Relaxed structures: CaI2 on PtO2

In the stack, the two sheets are strained by up to about 3% to share a cell.

The stack (Ca9I18O38Pt19), relaxed in r2SCAN+rVV10:
84
Lattice="13.5162 0 0 -6.7581 11.7053 0 0 0 22.6341" pbc="T T F"
O 3.553 0.411 6.99
O 8.893 1.028 6.989
O 0.715 1.645 6.989
O 6.048 2.262 6.988
O 11.384 2.874 6.989
O 3.202 3.488 6.989
O 8.536 4.107 6.989
O 0.353 4.724 6.988
O 5.69 5.338 6.989
O -2.487 5.954 6.987
O 2.845 6.573 6.987
O 8.178 7.189 6.987
O -0.001 7.804 6.991
O 5.336 8.421 6.99
O -2.844 9.039 6.989
O 2.492 9.651 6.988
O -5.69 10.264 6.99
O -0.356 10.881 6.987
O 4.977 11.501 6.988
Pt 0 -0.001 7.945
Pt 5.335 0.616 7.943
Pt 7.826 2.464 7.95
Pt -0.354 3.081 7.949
Pt 4.98 3.696 7.95
Pt 10.315 4.312 7.947
Pt 2.133 4.928 7.945
Pt 7.468 5.545 7.948
Pt 4.624 6.776 7.948
Pt -3.556 7.394 7.944
Pt 1.78 8.009 7.949
Pt 4.267 9.858 7.95
Pt -3.913 10.473 7.95
Pt 1.423 11.088 7.946
Pt 10.67 1.233 7.951
Pt 2.49 1.848 7.953
Pt -0.712 6.16 7.951
Pt 7.113 8.625 7.953
Pt -1.067 9.242 7.952
O 1.775 0.202 8.909
O 7.113 0.817 8.899
O 12.454 1.436 8.902
O 4.272 2.053 8.91
O 9.603 2.671 8.912
O 1.424 3.288 8.912
O 6.759 3.903 8.911
O -1.425 4.516 8.91
O 3.907 5.133 8.902
O 9.248 5.753 8.896
O 1.07 6.368 8.906
O 6.402 6.981 8.912
O -1.78 7.596 8.909
O 3.56 8.212 8.908
O -4.622 8.827 8.91
O 0.711 9.447 8.91
O 6.044 10.066 8.907
O -2.134 10.684 8.907
O 3.2 11.296 8.911
I 2.563 1.474 12.087
I 7.067 1.479 12.102
I 11.565 1.47 12.098
I 0.307 5.367 12.089
I 4.823 5.375 12.095
I 9.322 5.367 12.108
I -1.942 9.272 12.088
I 2.561 9.277 12.085
I 7.072 9.272 12.09
Ca 0.31 0.17 13.858
Ca 4.815 0.17 13.859
Ca 9.32 0.17 13.86
Ca -1.943 4.071 13.861
Ca 2.563 4.072 13.858
Ca 7.068 4.072 13.862
Ca -4.195 7.973 13.86
Ca 0.31 7.973 13.858
Ca 4.816 7.974 13.859
I 0.31 2.771 15.626
I 4.815 2.771 15.627
I 9.321 2.77 15.628
I -1.942 6.673 15.627
I 2.563 6.673 15.625
I 7.068 6.674 15.627
I -4.196 10.575 15.626
I 0.31 10.574 15.626
I 4.816 10.575 15.626
